Relaxed crystal structures

KCdSn3 (I4mm), relaxed in r2SCAN:
{"group": "I4mm", "cell": {"a": 5.082, "c": 11.925}, "sites": [["K", "2a", 0, 0, 0], ["Cd", "2a", 0, 0, 0.3761], ["Sn", "2a", 0, 0, 0.6136], ["Sn", "4b", 0, 0.5, 0.2505]]}

KIn2Sn2 (I4/mmm), relaxed in r2SCAN:
{"group": "I4/mmm", "cell": {"a": 5.264, "c": 11.476}, "sites": [["K", "2a", 0, 0, 0], ["In", "4d", 0, 0.5, 0.25], ["Sn", "4e", 0, 0, 0.3745]]}

KIn2Sn2 (I4/mmm), relaxed in r2SCAN:
{"group": "I4/mmm", "cell": {"a": 5.112, "c": 11.99}, "sites": [["K", "2a", 0, 0, 0], ["Sn", "4d", 0, 0.5, 0.25], ["In", "4e", 0, 0, 0.3816]]}

KGa2Sn2 (I4/mmm), relaxed in r2SCAN:
{"group": "I4/mmm", "cell": {"a": 4.885, "c": 11.009}, "sites": [["K", "2a", 0, 0, 0], ["Sn", "4d", 0, 0.5, 0.25], ["Ga", "4e", 0, 0, 0.3858]]}

CaSn (P4/mmm), relaxed in PBEsol:
{"group": "P4/mmm", "cell": {"a": 3.438, "c": 4.528}, "sites": [["Ca", "1d", 0.5, 0.5, 0.5], ["Sn", "1a", 0, 0, 0]]}

Ca3PbSn2 (P4/mmm), relaxed in r2SCAN:
{"group": "P4/mmm", "cell": {"a": 3.514, "c": 13.754}, "sites": [["Pb", "1a", 0, 0, 0], ["Ca", "2h", 0.5, 0.5, 0.1718], ["Sn", "2g", 0, 0, 0.3348], ["Ca", "1d", 0.5, 0.5, 0.5]]}

NaCa2Sn2Bi (P4/mmm), relaxed in r2SCAN:
{"group": "P4/mmm", "cell": {"a": 3.505, "c": 13.865}, "sites": [["Bi", "1a", 0, 0, 0], ["Ca", "2h", 0.5, 0.5, 0.1717], ["Sn", "2g", 0, 0, 0.3324], ["Na", "1d", 0.5, 0.5, 0.5]]}

NaCa2Sn2Bi (P4mm), no spin, relaxed in r2SCAN:
{"group": "P4mm", "cell": {"a": 3.475, "c": 14.01}, "sites": [["Bi", "1a", 0, 0, 0], ["Ca", "1b", 0.5, 0.5, 0.168], ["Sn", "1a", 0, 0, 0.331], ["Ca", "1b", 0.5, 0.5, 0.4956], ["Sn", "1a", 0, 0, 0.66], ["Na", "1b", 0.5, 0.5, 0.824]]}

Ca3PbSn2 (Cmcm), relaxed in r2SCAN:
{"group": "Cmcm", "cell": {"a": 14.45, "b": 11.596, "c": 4.41}, "sites": [["Ca", "4c", 0, 0.1304, 0.25], ["Ca", "8g", 0.3314, 0.1338, 0.25], ["Pb", "4c", 0, 0.409, 0.25], ["Sn", "8g", 0.3339, 0.4159, 0.25]]}

Ca3PbSn2 (Cmcm), relaxed in r2SCAN:
{"group": "Cmcm", "cell": {"a": 4.823, "b": 11.568, "c": 13.249}, "sites": [["Ca", "4c", 0, 0.1278, 0.25], ["Ca", "8f", 0, 0.1344, 0.5804], ["Pb", "4c", 0, 0.4084, 0.25], ["Sn", "8f", 0, 0.416, 0.5829]]}

CaSn (Cmmm), relaxed in PBEsol:
{"group": "Cmmm", "cell": {"a": 7.035, "b": 8.873, "c": 3.453}, "sites": [["Ca", "4i", 0, 0.2755, 0], ["Sn", "4h", 0.2147, 0, 0.5]]}
